Relaxed structures: AlZr on amorphous HfSiO4

The learned potential PET-MAD made the oxide and the electrode by melting and quenching. DFT then relaxed the atoms toward forces of 0.1 eV/Å.

A periodic stack of oxide and electrode (Al31Hf19O76Si19Zr30), relaxed in r2SCAN:
175
Lattice="10.5 0 0 0 10.5 0 0 0 26.4394" pbc="T T T"
O 4.833 3.795 0.016
Si 5.968 6.74 0.027
O 2.722 8.341 0.04
Si 3.24 4.115 0.138
O 6.841 5.355 0.117
Si 6.448 3.779 0.245
Si 2.382 9.933 0.215
O 2.727 5.662 0.322
O 6.88 7.978 0.477
O 10.042 5.976 0.812
Si 9.874 10.268 0.845
O 6.296 0.25 0.891
O 3.548 0.184 1.018
Si 3.173 7.073 1.006
O 4.769 6.828 1.138
O 1.028 10.215 1.184
O 2.819 3.336 1.496
O 9.155 8.975 1.45
O 7.044 3.197 1.629
Si 4.926 0.301 1.839
O 9.495 0.955 1.88
Hf 7.269 9.055 2.075
O 10.339 3.162 2.311
O 2.489 7.418 2.409
Hf 10.265 5.115 2.572
O 5.162 9.379 2.644
O 4.751 1.473 2.897
Hf 8.405 2.516 2.87
Si 2.685 3.681 3.049
Hf 0.69 1.015 3.147
O 7.465 0.349 3.342
O 1.738 4.966 3.25
O 2.181 2.258 3.73
O 8.695 4.416 3.748
O 7.06 7.86 3.695
O 4.028 3.866 3.944
O 0.031 6.656 3.957
O 4.385 6.73 4.313
Hf 2.272 6.927 4.331
O 0.972 10.09 4.346
O 9.774 1.626 4.447
Hf 4.929 8.656 4.555
O 7.18 2.476 4.677
Si 6.968 0.826 4.807
Hf 4.074 1.868 4.789
O 3.061 8.769 5.11
O 5.456 0.314 5.151
Si 7.24 7.314 5.245
O 6.783 5.733 5.376
Si 10.115 6.757 5.533
Hf 4.667 5.083 5.649
O 8.748 7.578 5.731
Hf 8.123 4.159 5.821
O 2.678 5.526 5.772
O 7.999 0.371 5.966
Si 9.39 1.214 5.994
O 6.16 8.205 6.026
O 2.754 1.044 6.119
O 9.885 5.267 6.143
O 0.957 7.527 6.05
O 4.911 3.042 6.156
Hf 1.659 9.759 6.327
O 9.198 2.662 6.68
O 10.469 0.372 6.809
Al 2.354 2.025 7.666
Zr 2.222 6.158 7.737
Zr 10.246 4.094 8.132
Zr 5.211 2.878 8.312
Al 4.874 5.688 8.4
Al 7.432 4.729 8.791
Al 1.289 8.595 8.898
Zr 0.216 0.68 9.068
Zr 4.156 8.276 9.411
Al 3.109 0.49 9.745
Al 9.284 8.45 9.836
Zr 2.492 3.605 9.88
Al 6.795 7.304 9.9
Al 0.434 6.067 10.158
Zr 6.266 10.228 10.345
Al 7.512 2.449 10.355
Al 10.274 3.169 10.743
Zr 5.534 4.839 10.883
Al 2.955 6.215 11.017
Al 4.602 2.108 11.343
Al 9.284 0.185 11.499
Zr 8.391 5.377 11.606
Zr 1.402 8.865 11.596
Zr 1.455 1.407 12.219
Al 7.997 8.453 12.2
Al 3.966 10.153 12.208
Zr 5.172 7.652 12.373
Al 6.514 3.129 12.921
Al 9.193 2.436 12.985
Zr 3.797 4.386 13.161
Zr 0.856 4.477 13.226
Al 10.086 7.157 13.19
Zr 6.833 0.311 13.256
Al 2.501 6.939 13.533
Al 6.331 5.489 13.844
Zr 3.591 1.754 14.291
Zr 9.717 9.903 14.409
Al 8.932 5.12 14.515
Zr 2.235 9.582 14.578
Al 5.043 9.264 14.849
Zr 7.585 7.727 14.875
Al 0.54 2.05 15.094
Zr 7.836 2.495 15.406
Zr 4.331 6.548 15.663
Al 5.121 3.79 15.755
Zr 0.756 6.93 15.788
Al 7.479 10.223 16.142
Al 7.117 5.492 16.618
Zr 4.921 1.094 16.672
Zr 2.407 3.873 16.652
Zr 9.815 4.235 17.008
Al 3.379 9.003 17.125
Al 0.657 9.409 17.057
Al 2.073 1.087 17.275
Al 5.931 8.337 17.365
Zr 9.58 1.109 17.645
Zr 8.781 8.167 17.814
Al 6.678 3.161 17.878
Zr 4.642 5.363 18.188
Zr 6.73 0.226 18.859
Zr 4.097 2.655 19.282
Hf 0.681 3.058 19.419
O 9.668 4.486 19.356
O 9.102 7.095 19.828
O 9.838 1.522 19.865
Si 8.699 5.445 20.217
O 7.121 5.273 20.315
O 2.235 2.076 20.413
O 7.529 0.65 20.964
O 5.779 2.533 21.182
O 3.725 3.877 21.187
Si 9.065 1.321 21.286
Si 9.666 7.277 21.415
Hf 5.634 4.592 21.507
O 0.725 7.546 21.617
O 9.325 5.697 21.733
Si 2.606 2.884 21.786
Si 6.27 1.209 21.942
O 8.83 2.789 21.926
O 5.086 0.135 22.075
O 1.316 3.772 22.199
O 9.761 0.339 22.336
O 8.743 8.286 22.252
O 4.543 6.002 22.506
O 6.277 7.899 22.878
O 1.727 9.834 22.912
O 3.027 1.908 22.99
O 6.783 4.459 23.113
Hf 1.646 7.82 23.324
Hf 3.59 0.04 23.436
O 6.956 1.563 23.39
Si 4.951 7.204 23.472
Si 7.721 8.22 23.526
O 3.689 8.278 23.486
Hf 8.174 3.345 23.737
Hf 0.185 0.157 24.076
Hf 0.911 3.881 24.127
O 10.415 2.16 24.242
O 1.127 6.03 24.255
O 7.592 9.621 24.306
O 9.534 4.619 24.632
O 8.223 7.087 24.555
O 0.21 8.419 24.589
O 4.906 0.256 24.91
O 5.236 6.821 25.027
O 2.079 0.113 25.236
Hf 6.728 0.596 25.248
O 2.418 3.553 25.335
Hf 9.928 6.528 25.344
O 7.139 2.765 25.566
O 9.502 0.157 25.797

A periodic stack of oxide and electrode (Al31Hf19O76Si19Zr30), relaxed in r2SCAN:
175
Lattice="10.5 0 0 0 10.5 0 0 0 26.0478" pbc="T T T"
O 6.303 0.891 0.093
Hf 5.729 2.931 0.183
O 5.889 6.327 0.175
O 9.173 7.979 0.265
Si 2.086 6.888 0.376
O 4.167 10.108 0.446
O 9.688 0.286 0.564
O 6.45 8.887 0.635
O 4.168 4.356 0.773
O 2.047 8.407 0.97
Si 5.65 10.24 1.071
Hf 2.418 0.125 1.285
Si 5.983 7.464 1.336
O 9.479 5.775 1.43
O 3.179 1.872 1.728
O 0.916 3.573 1.764
O 2.31 6.001 1.764
O 4.561 7.633 2.044
O 5.991 3.244 2.101
Si 9.759 0.491 2.192
Hf 2.74 3.766 2.196
O 7.163 7.128 2.35
Hf 8.973 7.718 2.512
O 5.757 0.03 2.637
O 9.239 1.958 2.597
Hf 9.62 3.934 2.583
O 0.848 0.323 2.715
O 8.959 9.677 2.724
Hf 2.804 7.588 3.011
O 0.746 7.772 3.424
O 3.084 9.623 3.377
Si 6.352 3.99 3.5
O 7.898 4.38 3.484
O 5.506 5.388 3.754
O 2.885 3.778 4.188
O 10.456 4.736 4.192
Hf 5.143 9.996 4.429
O 8.983 7.505 4.513
O 5.636 8.096 4.581
O 5.949 3.003 4.702
O 3.473 6.689 4.669
Hf 1.915 0.188 4.806
Si 5.113 6.569 4.799
Si 10.491 7.914 4.859
O 3.81 0.951 5.056
O 1.308 2 5.302
O 0.344 9.37 5.5
Si 2.255 3.286 5.585
Si 0.018 5.178 5.713
O 6.315 0.378 5.817
O 0.518 6.765 5.927
Hf 5.197 2.104 6.243
O 1.399 4.517 6.33
O 5.721 6.23 6.295
O 9.264 4.82 6.667
O 3.345 3.018 6.798
Hf 7.312 5.197 7.193
O 6.147 3.59 7.305
Al 3.251 9.221 7.301
Al 6.957 0.027 7.58
Zr 2.316 6.429 7.662
Zr 0.57 9.197 7.705
Zr 5.614 7.892 7.829
Al 0.416 1.558 8.214
Al 2.753 3.056 8.734
Zr 8.357 8.004 8.893
Al 4.759 0.202 9.031
Zr 10.095 4.245 8.966
Zr 6.22 2.731 9.206
Al 8.634 1.337 9.264
Al 2.162 0.327 9.576
Al 4.665 5.72 9.55
Al 0.494 6.994 9.718
Al 7.619 5.256 10.083
Zr 3.218 8.308 10.16
Zr 10.204 9.823 10.635
Al 6.058 7.575 10.697
Zr 2.317 5.005 10.932
Al 0.707 2.45 11.121
Zr 6.895 10.267 11.053
Zr 3.871 1.642 11.477
Al 8.571 7.726 11.566
Zr 5.479 4.109 11.791
Zr 8.265 2.666 11.984
Zr 9.933 5.178 11.959
Al 1.438 7.482 12.309
Zr 1.599 10.455 12.713
Al 4.376 9.613 12.756
Zr 4.395 6.619 12.877
Al 7.267 5.945 13.054
Al 8.993 0.14 13.291
Al 3.259 3.706 13.531
Al 6.889 8.669 13.509
Zr 6.215 1.145 13.769
Zr 9.694 7.863 14.095
Zr 0.68 2.705 14.163
Zr 1.194 5.683 14.558
Zr 5.97 3.964 14.869
Al 8.914 4.939 14.86
Zr 2.652 8.325 14.972
Al 0.365 10.349 15.315
Al 3.958 5.87 15.5
Al 5.26 9.426 15.456
Zr 3.308 0.964 15.564
Zr 8.702 1.951 15.653
Zr 6.57 6.882 15.837
Zr 8.08 9.601 16.099
Al 2.669 3.691 16.237
Al 6.088 1.545 16.594
Al 10.452 4.166 16.989
Zr 9.773 7.188 17.024
Al 7.716 4.503 17.203
Al 2.099 6.341 17.303
Al 1.616 9.105 17.393
Al 4.363 7.938 17.452
Zr 1.052 1.628 17.564
Zr 4.824 4.843 17.985
Al 9.814 9.973 18.236
Si 3.824 1.573 18.363
Zr 8.873 2.194 18.798
O 4.592 2.99 19.054
O 2.336 1.726 19.294
O 3.937 8.383 19.254
Si 3.308 6.809 19.749
O 4.563 0.607 19.784
O 2.052 5.764 20.239
O 4.776 5.982 20.153
O 7.314 2.272 20.377
O 9.945 1.944 20.8
Hf 5.31 2.259 20.841
Hf 4.11 9.562 21.034
Hf 1.449 1.653 21.105
O 3.137 7.67 21.312
O 2.044 10.205 21.541
Si 1.43 5.119 21.582
O 7.024 5.445 21.645
Si 5.45 5.597 21.623
O 5.96 9.003 21.583
O 1.732 3.552 21.703
O 4.899 4.066 21.824
O 8.363 10.136 21.758
O 10.409 5.537 21.859
Hf 8.344 1.583 21.998
O 3.599 1.9 22.007
Si 7.401 8.979 22.363
O 6.241 1.342 22.504
O 8.22 7.61 22.538
O 2.473 5.549 22.831
Hf 8.668 5.69 22.758
O 4.812 6.571 22.804
Si 3.221 7.006 22.832
O 0.931 1.419 23.218
O 8.582 3.461 23.163
O 3.996 9.985 23.236
Hf 3.597 3.405 23.37
Hf 1.809 9.936 23.559
O 2.394 8.037 23.711
O 7.09 9.453 23.962
Hf 5.507 0.373 24.07
O 10.446 9.414 24.078
O 8.465 1.175 24.173
O 4.593 2.071 24.634
Si 8.694 2.738 24.642
O 5.019 4.514 24.551
Si 1.081 2.101 24.715
O 2.135 3.295 24.683
O 8.912 5.799 24.729
Hf 8.917 9.739 25.146
O 10.197 2.757 25.256
O 1.73 0.728 25.44
O 3.352 6.502 25.458
O 0.76 6.458 25.634
O 7.585 3.291 25.665
Si 4.582 5.511 25.744
Si 9.678 6.436 25.979

A periodic stack of oxide and electrode (Al31Hf19O76Si19Zr30), relaxed in r2SCAN:
175
Lattice="10.5 0 0 0 10.5 0 0 0 26.9981" pbc="T T T"
Si 8.778 8.639 0.248
O 1.723 2.67 0.321
O 8.471 10.239 0.507
Hf 7.37 3.729 0.596
O 5.22 7.078 0.846
O 2.138 7.595 0.926
O 1.025 10.476 0.852
O 4.132 1.352 0.997
Hf 10.466 3.898 1.091
O 7.039 1.86 1.622
O 8.985 7.826 1.607
Si 7.56 0.31 1.69
Hf 4.598 8.881 1.66
Hf 2.013 1.337 1.838
O 5.506 4.011 1.782
O 8.658 4.655 1.852
O 6.154 10.025 1.891
O 0.447 5.81 2.252
Si 1.712 6.851 2.298
O 0.284 2.346 2.501
O 3.069 9.857 2.533
Hf 5.119 2.167 2.749
Hf 5.011 5.769 2.69
O 3.006 6.047 2.831
Hf 8.98 6.354 2.952
O 8.461 0.092 3.062
O 3.15 2.652 3.112
O 6.938 6.286 3.105
O 4.963 7.951 3.344
O 1.31 8.07 3.384
Si 2.176 9.403 3.831
O 1.458 0.399 3.957
O 8.527 8.033 4.231
O 4.551 0.905 4.302
Hf 10.094 1.516 4.302
O 5.968 3.097 4.281
Si 8.362 9.639 4.43
O 8.416 2.347 4.735
O 9.038 5.359 4.725
O 4.937 5.87 4.727
Hf 6.502 7.474 4.758
O 6.81 9.582 4.95
Hf 2.856 2.111 5.123
O 3.005 8.976 5.144
O 9.516 10.331 5.284
O 0.843 2.595 5.441
Si 6.988 2.646 5.436
Hf 3.474 6.92 5.625
Hf 4.938 10.242 5.963
Si 8.283 5.205 6.128
O 5.142 8.141 6.214
O 6.424 1.373 6.311
O 2.04 5.687 6.252
O 7.308 3.914 6.401
O 7.319 6.504 6.411
O 3.27 0.789 6.501
O 3.152 3.41 6.602
Hf 0.897 4.099 6.939
O 9.464 4.886 7.223
Zr 3.363 5.194 8.085
Zr 5.703 7.077 8.091
Zr 3.662 2.029 8.249
Zr 7.177 0.71 8.315
Zr 8.635 3.825 8.993
Al 4.671 9.982 9.069
Al 5.806 4.062 9.285
Al 2.863 7.672 9.337
Al 0.941 5.543 9.478
Al 1.733 10.431 9.55
Zr 9.316 7.494 9.564
Zr 0.892 2.751 10.092
Zr 6.819 8.726 10.406
Al 3.517 3.837 10.539
Zr 6.204 1.462 10.681
Zr 9.464 0.182 10.771
Al 4.765 6.293 10.791
Al 7.405 5.854 10.925
Al 3.504 1.304 10.954
Al 0.94 8.465 11.213
Al 9.907 5.063 11.539
Al 8.423 2.848 11.734
Zr 3.785 8.884 11.722
Zr 2.174 5.941 11.973
Al 1.627 0.463 12.416
Zr 5.574 3.888 12.558
Al 7.343 10.136 12.641
Zr 9.084 7.802 12.797
Al 2.792 3.042 13.054
Zr 4.774 0.676 13.352
Zr 6.1 7.27 13.355
Zr 0.012 2.747 13.559
Al 9.828 10.422 13.742
Zr 8.047 4.906 13.812
Zr 1.47 8.388 14.014
Al 0.31 5.716 14.243
Zr 7.464 1.981 14.407
Zr 3.63 6.052 14.611
Al 4.078 8.85 14.683
Al 7.29 9.508 15.071
Al 4.604 2.826 15.177
Zr 2.051 0.879 15.46
Zr 1.984 3.946 15.764
Al 8.174 6.992 15.82
Al 10.08 8.919 16.023
Al 9.659 1.141 16.05
Zr 6.095 4.966 16.231
Zr 9.346 4.045 16.37
Zr 4.999 0.252 16.462
Al 5.561 7.812 16.582
Zr 0.911 6.385 17.026
Zr 2.504 8.641 17.05
Al 6.783 2.423 17.369
Al 3.682 5.984 17.493
Al 0.9 2.446 17.824
Zr 7.758 9.848 17.871
Zr 3.814 3.168 18.177
Al 0.218 10.265 18.272
Al 2.718 0.619 18.498
Al 9.027 1.818 18.532
Al 5.281 0.902 19.01
O 0.395 5.014 19.944
O 3.04 3.771 20.247
O 7.637 9.454 20.284
O 8.53 3.966 20.514
O 8.608 6.633 20.456
Si 9.456 5.275 20.718
O 5.576 0.628 20.836
Si 1.707 4.513 20.838
Si 7.125 0.217 21.187
Hf 4.388 2.424 21.246
O 6.027 3.472 21.207
O 7.982 1.576 21.335
Si 7.568 3.15 21.522
O 2.179 5.841 21.604
Hf 7.738 7.911 21.706
O 1.115 3.46 21.954
O 9.826 5.314 22.283
O 2.002 8.294 22.386
O 2.478 1.346 22.518
O 6.083 7.203 22.52
O 7.21 9.929 22.66
Si 2.147 6.775 22.897
O 3.528 3.541 23.033
Si 2.036 2.819 23.101
O 7.882 3.518 23.069
O 9.041 7.643 23.142
Hf 2.57 9.949 23.225
O 5.477 1.794 23.26
Si 9.767 6.252 23.579
O 3.618 6.544 23.6
O 4.423 9.543 23.616
Si 5.226 6.582 23.743
O 5.901 5.04 23.925
O 0.873 6.455 23.925
Hf 5.915 0.107 24.098
Si 7.447 4.405 24.336
O 1.448 2.962 24.594
Hf 4.756 3.22 24.647
O 8.672 5.464 24.578
O 1.706 9.808 24.873
O 5.517 7.234 25.188
O 3.897 1.482 25.331
O 6.781 3.342 25.435
O 3.461 4.129 25.821
Si 1.913 3.681 26.022
O 5.939 0.285 26.093
O 10.071 8.48 26.311
O 0.879 4.805 26.524
Si 4.398 0.572 26.575
Si 6.295 6.949 26.589
O 7.392 8.126 26.56
O 6.941 5.507 26.738
Hf 1.431 9.04 26.677
O 3.689 9.623 26.836
O 9.114 3.06 26.983
